Relaxed structures from a DFT study of Cl on O's site in a stack of amorphous Al2O3 between Mo(110) electrodes

They can include metastable forms and reference structures, such as a clean host or a free molecule. Learned potentials proposed many of the starting structures, and made any amorphous part.

A periodic cell (Al66ClMo80O98), relaxed in r2SCAN:
245
Lattice="10.3305 0 0 -0.961 10.8722 0 0.2817 -0.5914 27.2371" pbc="T T T"
Mo 1.274 0.714 0.009
Mo 8.771 4.201 0.047
Mo 8.571 6.843 0.043
Mo 3.224 8.195 0.022
Mo 8.956 1.399 0.074
Mo 3.659 2.797 0.084
Mo 6.135 4.954 0.109
Mo 0.843 6.148 0.065
Mo 5.479 10.533 0.057
Mo 7.04 8.628 2.128
Mo 7.791 0.482 2.207
Mo 5.116 1.164 2.193
Mo 2.498 1.806 2.168
Mo -0.114 2.493 2.203
Mo 7.536 3.157 2.215
Mo 4.898 3.879 2.184
Mo 2.275 4.522 2.188
Mo -0.345 5.164 2.199
Mo 7.309 5.93 2.209
Mo 4.642 6.584 2.203
Mo 2.012 7.215 2.194
Mo -0.624 7.919 2.204
Mo 4.392 9.315 2.164
Mo 1.776 9.957 2.151
Mo -0.853 10.64 2.212
Mo 3.929 0.126 4.407
Mo 1.305 0.763 4.433
Mo 8.973 1.462 4.439
Mo 6.331 2.162 4.418
Mo 3.685 2.829 4.426
Mo 1.058 3.477 4.395
Mo 8.74 4.186 4.421
Mo 6.09 4.87 4.427
Mo 3.454 5.535 4.416
Mo 0.817 6.218 4.405
Mo 8.487 6.916 4.383
Mo 5.839 7.606 4.415
Mo 3.205 8.282 4.418
Mo 0.583 8.935 4.428
Mo 8.248 9.63 4.433
Mo 5.611 10.311 4.406
Mo 5.145 1.117 6.644
Mo -0.137 2.492 6.642
Mo 2.259 4.551 6.642
Mo -0.368 5.173 6.574
Mo 7.266 5.871 6.612
Mo 4.654 6.615 6.618
Mo -0.619 7.922 6.629
Mo 7.03 8.639 6.633
Mo 4.386 9.296 6.646
Mo -0.873 10.648 6.64
Mo 7.78 0.466 6.668
Mo 2.49 1.82 6.68
Mo 7.561 3.186 6.66
Mo 4.898 3.847 6.695
Mo 2.002 7.235 6.653
Mo 1.767 9.943 6.676
Mo 8.527 6.846 8.627
Mo 5.785 7.564 8.743
Mo 3.885 0.097 8.826
Mo 9.142 1.457 8.793
Mo 3.713 2.777 8.831
Mo 8.785 4.224 8.843
Mo 3.364 5.452 8.758
Mo 0.521 8.982 8.786
Mo 1.349 0.714 8.904
Mo 6.261 2.104 8.93
Mo 0.964 3.616 8.874
Mo 5.965 4.944 8.876
Mo 0.694 6.269 8.914
Mo 3.189 8.134 8.86
Mo 5.626 10.382 8.907
Mo 8.246 9.604 8.969
O 7.177 3.733 9.976
O 9.783 3.037 10.286
O 2.653 4.048 10.274
O 1.358 7.701 10.395
O 4.364 7.768 10.79
Al 7.832 0.48 10.996
O 1.136 1.008 11.037
Al 8.334 7.719 11.01
O 3.938 -0.193 11.055
Al 4.916 1.434 11.143
Al 4.412 9.543 11.126
Al 9.445 10.419 11.149
O 5.485 4.962 11.242
Al 5.369 6.614 11.626
Al 6.895 3.975 11.733
O 7.872 2.165 11.835
Al 2.501 3.458 11.921
Al 2.487 0.375 11.995
O 3.413 2.002 11.963
Al 9.508 3.113 12.135
O 7.009 7.184 12.062
Al 0.83 8.023 12.056
O 8.523 4.662 12.201
O 0.47 9.72 12.193
O 9.066 -0.072 12.334
O 9.563 7.291 12.366
O 0.877 3.504 12.65
O 5.767 1.066 12.781
O 4.034 9.457 12.925
Al 9.037 5.875 13.347
O 6.222 3.496 13.37
O 4.952 6.935 13.377
Al 7.238 1.995 13.523
O 3.113 4.189 13.462
O 1.935 7.579 13.457
Al 4.69 0.147 13.805
O 2.894 0.26 13.778
Al 6.669 7.377 13.797
Al 3.649 8.03 13.783
O 8.948 2.717 13.911
Al 7.894 10.388 14.029
Al 4.674 3.721 14.233
O 0.236 5.618 14.219
O 7.013 8.946 14.236
Al 1.455 4.225 14.277
O 7.697 6.115 14.558
O 7.658 0.703 14.708
O 10.321 -0.252 15.041
Al 1.329 6.805 14.96
Al 1.77 -0.095 15.113
O 5.173 5.084 15.236
O 4.462 2.324 15.252
O 4.282 10.502 15.355
Al 9.305 2.93 15.588
O 0.742 3.27 15.559
O 2.422 5.508 15.623
O 3.702 7.925 15.552
O 1.646 9.456 15.911
Al 6.785 5.259 15.998
Al 6.831 -0.067 16.098
Al 4.305 6.349 16.068
O 7.807 3.75 16.206
O 1.956 1.206 16.272
Al 3.596 1.724 16.61
O 0.808 7.118 16.605
Al 3.375 9.558 16.621
O 6.151 6.919 16.719
O 7.313 9.829 16.661
Al 9.703 -0.054 16.838
O 9.653 1.747 16.967
O 6.729 1.25 17.287
Al 1.09 2.456 17.271
Al 1.858 5.806 17.398
Al 0.823 8.665 17.407
Al 6.494 8.488 17.529
O 5.042 9.558 17.537
O 4.14 0.374 17.588
Al 6.875 2.978 17.647
O 5.886 4.429 17.618
O -0.252 10.031 17.587
O 3.712 6.168 17.709
O 2.903 2.889 17.837
Cl 0.033 4.582 17.764
O 2.541 8.775 18.152
Al 5.655 0.337 18.6
Al 5.186 5.522 18.844
O 9.251 0.069 18.937
O 8.135 3.242 18.928
O 1.803 6.28 19.1
O 0.161 8.3 19.134
O 7.232 8.392 19.137
O 0.599 2.187 19.22
O 5.517 2.168 19.236
Al 3.179 7.384 19.177
Al 9.176 1.805 19.272
Al 3.903 2.898 19.311
Al -0.597 9.883 19.407
O 4.829 7.149 19.691
Al 2.196 9.782 19.684
O 6.777 5.636 19.773
O 6.951 0.268 19.91
O 4.008 4.554 19.861
Al 8.318 4.771 19.859
O 3.761 10.355 19.975
O 1.791 -0.082 20.067
Al 7.284 9.934 20.18
O 9.683 5.775 20.328
Al 0.724 7.02 20.337
Al 6.428 7.393 20.548
Al 1.53 1.597 20.612
O 2.259 8.295 20.626
O 3.232 2.056 20.732
Al 6.567 1.804 20.815
O 8.415 1.859 21.019
O 8.89 9.852 21.045
O 6.197 9.039 21.287
Al 4.732 10.016 21.422
Al 3.393 5.095 21.466
O 5.825 3.245 21.619
O 8.286 4.34 21.658
O 2.083 6.2 21.699
O -0.2 7.659 21.793
O 0.553 2.087 22.033
Al 9.084 6.214 22.002
O 7.353 6.668 21.97
O 5.55 0.834 22.115
O 4.876 5.74 22.147
Al 4.293 2.439 22.243
Al 9.221 2.857 22.216
Al 6.499 4.853 22.16
Al 2.569 7.777 22.438
O 3.891 8.946 22.522
Al -0.586 9.215 22.524
O 3.05 3.757 22.557
O 1.363 -0.291 23.356
O 8.369 8.922 23.621
Al 0.689 1.318 23.715
O 1.36 8.301 23.727
O 9.01 6.133 23.79
O 9.248 0.967 23.94
O 9.285 3.448 23.864
O 6.264 4.652 23.934
O 5.762 10.18 23.925
O 4.433 2.125 23.981
Al 4.879 5.927 23.982
O 5.92 7.377 24.031
Al 5.526 0.665 24.096
O 3.433 7.072 24.07
Al 7.673 7.306 24.084
Al 2.422 3.93 24.248
Al 4.647 8.707 24.206
Al 7.466 10.293 24.256
O 1.226 5.281 24.414
O 6.761 1.911 24.701
O 1.543 2.478 24.705
Al 1.528 9.838 24.734
O 3.343 10.242 24.702
Al 5.478 3.339 24.944
O 3.954 4.605 24.915
Al 9.791 4.912 24.878
Al 1.811 6.96 24.954
Al 8.481 2.336 25.062
O 7.811 7.42 25.906
O 4.964 8.452 26.023
O 7.524 10.164 25.994
Mo 4.168 -0.368 27.086
Mo 1.31 2.806 27.082
Mo 3.772 4.988 27.139
Mo 6.578 1.687 27.19
Mo 6.138 7.036 27.193
Mo 0.879 8.37 27.202
Mo 8.609 8.937 27.22

A periodic cell (Al66Mo80O99), relaxed in r2SCAN:
245
Lattice="10.3305 0 0 -0.961 10.8722 0 0.2817 -0.5914 27.2371" pbc="T T T"
Mo 1.257 0.701 0.021
Mo 8.939 1.396 0.028
Mo 3.626 2.768 0.05
Mo 6.088 4.916 0.044
Mo 0.806 6.093 0.022
Mo 8.538 6.803 0.008
Mo 5.486 10.543 0.05
Mo 7.028 8.593 2.099
Mo 4.381 9.284 2.137
Mo 1.766 9.93 2.142
Mo 7.773 0.461 2.184
Mo 5.093 1.141 2.173
Mo 2.472 1.783 2.151
Mo -0.147 2.47 2.168
Mo 7.516 3.136 2.178
Mo 4.88 3.854 2.151
Mo 2.256 4.49 2.154
Mo -0.358 5.134 2.16
Mo 7.296 5.893 2.166
Mo 4.635 6.552 2.169
Mo 2.008 7.18 2.162
Mo -0.633 7.884 2.186
Mo -0.878 10.617 2.205
Mo 3.921 0.102 4.391
Mo 1.291 0.742 4.413
Mo 8.961 1.442 4.421
Mo 6.322 2.14 4.398
Mo 3.674 2.805 4.41
Mo 1.048 3.453 4.376
Mo 8.731 4.16 4.4
Mo 6.082 4.841 4.402
Mo 3.449 5.508 4.394
Mo 0.809 6.187 4.384
Mo 8.481 6.884 4.359
Mo 5.834 7.577 4.388
Mo 3.2 8.251 4.397
Mo 0.576 8.905 4.409
Mo 8.239 9.604 4.413
Mo 5.604 10.285 4.387
Mo 5.141 1.095 6.632
Mo -0.136 2.471 6.63
Mo 7.561 3.166 6.644
Mo 2.258 4.528 6.634
Mo -0.364 5.148 6.561
Mo 7.272 5.846 6.594
Mo 4.66 6.583 6.6
Mo 2.002 7.21 6.639
Mo -0.615 7.894 6.615
Mo 7.029 8.612 6.613
Mo 4.386 9.269 6.629
Mo -0.873 10.626 6.627
Mo 7.778 0.446 6.653
Mo 2.49 1.802 6.671
Mo 4.899 3.822 6.684
Mo 1.76 9.924 6.657
Mo 8.528 6.823 8.622
Mo 5.794 7.532 8.728
Mo 3.895 0.075 8.812
Mo 9.151 1.445 8.783
Mo 3.71 2.763 8.838
Mo 8.807 4.212 8.842
Mo 3.364 5.424 8.751
Mo 3.198 8.126 8.816
Mo 0.526 8.954 8.786
Mo 1.359 0.702 8.893
Mo 6.267 2.074 8.922
Mo 0.988 3.593 8.889
Mo 5.973 4.905 8.87
Mo 0.703 6.26 8.927
Mo 8.25 9.581 8.941
Mo 5.64 10.351 8.897
O 7.202 3.699 9.963
O 9.824 3.053 10.308
O 2.671 4.05 10.314
O 1.29 7.649 10.441
O 4.344 7.704 10.717
Al 7.825 0.505 10.991
O 1.148 1.005 11.025
Al 8.27 7.716 11.01
O 3.985 -0.218 11.059
Al 4.955 1.411 11.147
Al 4.414 9.468 11.101
Al 9.467 10.41 11.111
O 5.503 4.907 11.206
Al 5.317 6.552 11.596
Al 6.932 3.95 11.725
O 3.439 1.991 11.928
O 7.932 2.175 11.868
Al 2.522 0.369 11.956
Al 2.596 3.487 12.002
O 6.922 7.201 12.048
Al 0.766 8.011 12.106
Al 9.585 3.16 12.169
O 8.54 4.672 12.188
O 0.476 9.73 12.182
O 9.054 -0.145 12.272
O 9.473 7.324 12.392
O 0.963 3.573 12.726
O 5.833 1.022 12.771
O 4.039 9.305 12.909
O 4.846 6.822 13.32
O 6.283 3.523 13.388
Al 8.954 5.893 13.365
Al 7.301 2.024 13.555
O 3.222 4.147 13.583
O 1.771 7.589 13.572
Al 4.796 0.003 13.734
O 3.019 0.209 13.718
Al 6.546 7.339 13.789
Al 3.537 7.897 13.811
O 9.057 2.736 13.938
Al 7.895 10.299 13.948
O 0.1 5.58 14.273
O 6.932 8.915 14.258
Al 4.831 3.836 14.378
Al 1.525 4.37 14.365
O 7.612 6.119 14.54
O 7.737 0.668 14.641
O 10.431 -0.316 14.873
Al 1.895 -0.155 15.009
Al 1.007 6.831 15.141
O 4.722 2.403 15.36
O 5.237 5.254 15.436
O 4.315 10.492 15.357
O 2.327 5.693 15.501
Al 9.362 3.059 15.611
O 3.806 7.905 15.565
O 0.783 3.498 15.785
O 1.674 9.38 15.887
Al 6.909 -0.094 16.016
O 2.118 1.199 16.134
Al 3.904 6.205 16.133
O 7.815 3.688 16.194
Al 6.974 5.362 16.212
Al 9.855 -0.088 16.56
Al 3.829 1.603 16.577
O 0.093 7.295 16.581
Al 3.445 9.453 16.604
O 7.4 9.934 16.64
O 9.719 1.691 16.843
O 6.751 1.179 17.237
Al 1.454 2.546 17.155
O 7.499 6.965 17.174
Al 0.847 8.672 17.386
O 4.248 0.235 17.611
O 5.173 9.363 17.555
O -0.37 9.939 17.593
O 3.156 2.84 17.705
Al 6.839 2.919 17.689
O 6.156 4.559 17.716
Al 6.85 8.578 17.697
O 4.269 6.459 17.788
Al 9.212 6.773 18.126
O 2.505 8.745 18.137
O 9.417 5.053 18.167
Al 5.798 0.239 18.541
Al 9.469 2.014 18.604
O 0.827 2.491 18.888
O 8.093 2.969 18.981
Al 5.376 5.525 19.003
Al 3.921 7.784 18.983
O 0.162 8.032 19.067
O 7.831 8.889 19.137
O 5.496 2.14 19.157
Al 3.929 2.946 19.292
O 9.497 0.489 19.353
Al 9.525 9.772 19.405
Al 8.319 4.744 19.546
O 5.607 7.313 19.582
O 1.791 -0.053 19.669
O 3.973 4.601 19.797
O 8.434 6.573 19.845
Al 2.215 9.786 19.769
O 6.883 0.268 19.936
O 2.705 6.848 19.892
O 3.956 9.648 19.87
O 6.614 4.88 20.178
Al 1.438 1.543 20.347
Al 7.123 7.741 20.507
O 3.139 2.039 20.63
Al 1.08 7.361 20.604
Al 8.495 -0.118 20.744
Al 6.411 1.792 20.871
O 9.157 4.445 21.182
Al 3.137 5.477 21.187
O 1.705 8.936 21.243
O 9.159 9.979 21.228
O 6.612 9.284 21.397
Al 4.937 9.871 21.377
O 8.121 1.649 21.518
O 5.574 3.168 21.655
O -0.367 7.517 21.685
O 0.51 1.988 21.843
Al 6.104 4.95 21.896
Al 8.955 6.116 21.881
O 5.467 0.634 22.024
Al 9.272 2.886 22.011
O 1.866 6.421 22.026
O 7.243 6.625 22.043
O 4.594 5.89 22.09
Al 3.968 2.627 22.162
O 2.799 3.965 22.367
O 4.084 8.808 22.491
Al 2.547 7.978 22.624
Al -0.354 9.11 22.604
O 1.422 -0.211 23.454
Al 0.649 1.349 23.605
O 8.451 8.846 23.641
O 9.174 3.404 23.692
O 6.08 4.67 23.73
O 8.941 6.046 23.717
O 4.284 2.128 23.834
O 1.171 8.384 23.806
Al 5.457 0.665 23.887
Al 4.734 5.978 23.901
O 9.28 0.901 24.041
Al 7.621 7.234 23.971
O 5.783 10.197 23.978
Al 2.285 4.035 24.088
O 5.86 7.348 24.108
O 3.325 7.202 24.21
Al 4.678 8.743 24.246
Al 7.514 10.209 24.243
O 1.105 5.314 24.529
O 6.626 1.931 24.624
O 1.445 2.57 24.588
O 3.333 10.229 24.627
Al 5.357 3.355 24.765
O 3.817 4.636 24.825
Al 9.661 4.826 24.786
Al 1.51 9.97 24.785
Al 8.381 2.301 24.906
Al 1.651 7.003 24.97
O 7.793 7.377 25.877
O 7.524 10.117 26.003
O 4.934 8.482 26.067
Mo 1.287 2.775 27.019
Mo 4.157 -0.405 27.095
Mo 6.542 1.659 27.145
Mo 3.757 4.933 27.077
Mo 6.112 6.996 27.145
Mo 9.005 3.552 27.206
Mo 3.471 7.549 27.231
Mo 0.846 8.34 27.231
Mo 8.601 8.884 27.199

A periodic cell (Al66ClMo80O98), relaxed in HSE06:
245
Lattice="10.3305 0 0 -0.961 10.8722 0 0.2817 -0.5914 27.2371" pbc="T T T"
Mo 8.693 4.173 0.039
Mo 5.799 7.6 0.009
Mo 0.56 8.984 0.046
Mo 1.244 0.727 0.066
Mo 8.921 1.415 0.088
Mo 3.605 2.788 0.099
Mo 6.054 4.947 0.107
Mo 0.79 6.123 0.101
Mo 8.515 6.848 0.119
Mo 3.194 8.2 0.056
Mo 8.297 9.549 0.057
Mo 5.442 10.537 0.081
Mo 7.755 0.495 2.205
Mo 5.077 1.171 2.203
Mo 2.47 1.812 2.182
Mo -0.155 2.503 2.202
Mo 7.5 3.158 2.214
Mo 4.872 3.883 2.18
Mo 2.252 4.523 2.2
Mo -0.36 5.163 2.205
Mo 7.284 5.918 2.212
Mo 4.619 6.585 2.216
Mo 1.994 7.208 2.192
Mo -0.65 7.912 2.229
Mo 7.012 8.631 2.154
Mo 4.36 9.321 2.167
Mo 1.744 9.96 2.176
Mo -0.886 10.645 2.242
Mo 3.913 0.131 4.407
Mo 1.284 0.767 4.437
Mo 8.95 1.468 4.439
Mo 6.315 2.162 4.408
Mo 3.663 2.829 4.434
Mo 1.04 3.474 4.391
Mo 8.722 4.185 4.423
Mo 6.071 4.865 4.425
Mo 3.438 5.528 4.41
Mo 0.801 6.213 4.408
Mo 8.475 6.911 4.383
Mo 5.82 7.604 4.413
Mo 3.186 8.282 4.424
Mo 0.574 8.931 4.426
Mo 8.226 9.635 4.438
Mo 5.589 10.312 4.406
Mo 5.134 1.113 6.631
Mo -0.141 2.495 6.633
Mo 7.558 3.194 6.64
Mo 2.256 4.558 6.646
Mo -0.37 5.169 6.558
Mo 7.264 5.868 6.601
Mo 4.659 6.609 6.605
Mo 2.004 7.234 6.645
Mo -0.618 7.922 6.619
Mo 7.019 8.635 6.616
Mo 4.383 9.293 6.632
Mo -0.874 10.651 6.625
Mo 7.773 0.476 6.654
Mo 2.486 1.825 6.672
Mo 4.899 3.841 6.683
Mo 1.755 9.948 6.667
Mo 8.539 6.849 8.589
Mo 3.37 5.429 8.735
Mo 5.78 7.544 8.709
Mo 3.886 0.104 8.796
Mo 9.147 1.461 8.755
Mo 3.717 2.782 8.806
Mo 8.813 4.225 8.814
Mo 5.976 4.913 8.844
Mo 3.199 8.142 8.793
Mo 0.53 8.984 8.758
Mo 1.36 0.721 8.878
Mo 6.256 2.094 8.9
Mo 0.972 3.623 8.854
Mo 0.682 6.287 8.917
Mo 8.254 9.625 8.919
Mo 5.63 10.377 8.867
O 7.208 3.714 9.918
O 9.823 3.053 10.251
O 2.688 4.044 10.261
O 1.306 7.669 10.389
O 4.361 7.716 10.671
O 4.003 -0.217 11.036
Al 7.839 0.475 10.951
O 1.16 1.025 11.016
Al 8.285 7.763 10.952
Al 4.977 1.407 11.107
Al 4.436 9.478 11.056
Al 9.471 10.436 11.095
O 5.529 4.904 11.211
Al 5.35 6.561 11.532
Al 6.943 3.915 11.683
O 7.952 2.164 11.806
Al 2.543 0.371 11.924
O 3.47 1.982 11.917
Al 2.623 3.472 11.94
O 6.937 7.253 11.989
Al 0.773 8.037 12.045
Al 9.61 3.147 12.096
O 8.552 4.645 12.147
O 0.488 9.747 12.156
O 9.059 -0.142 12.282
O 9.495 7.328 12.339
O 5.876 0.999 12.739
O 0.99 3.598 12.653
O 4.07 9.305 12.878
Al 8.964 5.893 13.277
O 4.869 6.848 13.267
O 6.327 3.472 13.371
Al 7.346 1.975 13.488
O 3.255 4.116 13.53
O 1.78 7.62 13.528
Al 4.838 -0.008 13.703
O 3.061 0.196 13.695
Al 6.565 7.389 13.71
Al 3.558 7.909 13.778
O 9.122 2.67 13.856
Al 7.928 10.319 13.968
O 0.084 5.554 14.229
Al 4.854 3.781 14.317
Al 1.556 4.356 14.282
O 6.989 8.918 14.276
O 7.614 6.137 14.432
O 7.768 0.697 14.674
O 0.174 -0.311 14.865
Al 1.974 -0.163 15.006
Al 0.998 6.83 15.035
O 5.276 5.234 15.332
O 4.375 10.521 15.328
O 4.736 2.436 15.406
O 2.323 5.703 15.366
Al 9.482 3.021 15.498
O 3.866 7.878 15.544
O 0.884 3.429 15.695
O 1.797 9.399 15.911
Al 6.994 5.405 16.049
Al 3.908 6.142 15.985
Al 6.933 -0.041 16.082
O 8.003 3.812 16.099
O 2.164 1.17 16.151
Al 9.963 -0.062 16.548
O 0.105 7.386 16.465
Al 3.867 1.594 16.613
Al 3.571 9.467 16.598
O 7.494 10.003 16.618
O 9.791 1.715 16.832
O 7.579 7 16.988
Al 1.468 2.502 17.17
O 6.807 1.267 17.308
Al 0.942 8.668 17.338
O 5.278 9.407 17.441
Al 7.062 3.018 17.474
Al 6.889 8.597 17.517
O 4.331 0.208 17.594
O 6.235 4.554 17.607
O -0.259 9.942 17.566
O 4.103 6.128 17.677
O 3.155 2.745 17.8
Al 9.219 6.891 18.006
Cl 0.153 5.064 18.181
O 2.598 8.654 18.194
Al 9.474 1.914 18.629
Al 5.791 0.323 18.702
O 8.292 3.16 18.765
O 0.827 2.344 18.936
Al 5.3 5.29 18.938
Al 3.675 7.317 18.872
O 0.111 8.033 19.021
O 7.697 8.77 19.09
O 9.486 0.322 19.222
O 5.416 2.005 19.363
Al 3.869 2.813 19.431
O 8.265 6.347 19.426
Al -0.606 9.785 19.373
O 5.379 7.072 19.492
O 1.85 -0.085 19.718
O 3.9 4.495 19.831
Al 8.194 4.614 19.832
O 2.463 6.561 19.831
Al 2.303 9.772 19.788
O 3.981 10.001 19.928
O 7.039 0.316 20.055
O 6.482 4.688 20.179
Al 7.484 10.162 20.342
Al 1.391 1.487 20.437
Al 6.942 7.432 20.364
Al 1.003 7.267 20.626
O 3.042 1.983 20.787
Al 6.357 1.837 21.001
O 9.126 9.858 21.127
O 9.355 4.634 21.236
O 1.753 8.815 21.15
O 6.475 8.987 21.248
Al 3.045 5.373 21.255
O 7.936 2.431 21.36
Al 4.945 9.885 21.443
O 5.347 3.151 21.727
O -0.462 7.482 21.666
O 7.236 6.38 21.844
O 0.416 1.97 21.879
Al 5.997 4.843 21.929
Al 9.31 3.058 22.086
O 4.52 5.853 22.108
Al 8.945 6.108 22.149
O 1.833 6.42 22.066
O 5.598 0.631 22.159
Al 3.818 2.615 22.309
O 2.668 3.957 22.468
O 4.033 8.84 22.518
Al 2.527 7.959 22.638
Al -0.432 9.098 22.619
O 1.334 -0.219 23.45
Al 0.582 1.357 23.651
O 8.386 8.893 23.666
O 9.177 3.522 23.773
O 6.015 4.64 23.763
O 1.137 8.397 23.783
O 4.237 2.092 23.94
Al 4.711 5.967 23.922
O 8.846 6.142 23.9
Al 5.45 0.659 23.991
O 9.189 0.98 24.024
O 5.769 10.163 24.029
O 5.868 7.339 24.053
Al 2.204 4.07 24.214
O 3.316 7.222 24.226
Al 7.602 7.35 24.246
Al 4.646 8.725 24.279
Al 7.481 10.282 24.307
O 1.39 2.57 24.616
O 1.048 5.383 24.6
O 6.6 1.939 24.716
O 3.309 10.212 24.688
Al 5.308 3.354 24.844
Al 1.463 9.972 24.816
O 3.768 4.661 24.874
Al 8.348 2.385 24.968
Al 9.627 4.88 24.953
Al 1.653 7.059 25.039
O 7.753 7.46 26.028
O 4.973 8.426 26.089
O 7.523 10.157 26.055
Mo 4.126 -0.364 27.128
Mo 1.255 2.81 27.117
Mo 3.742 4.953 27.13
Mo 6.531 1.656 27.204
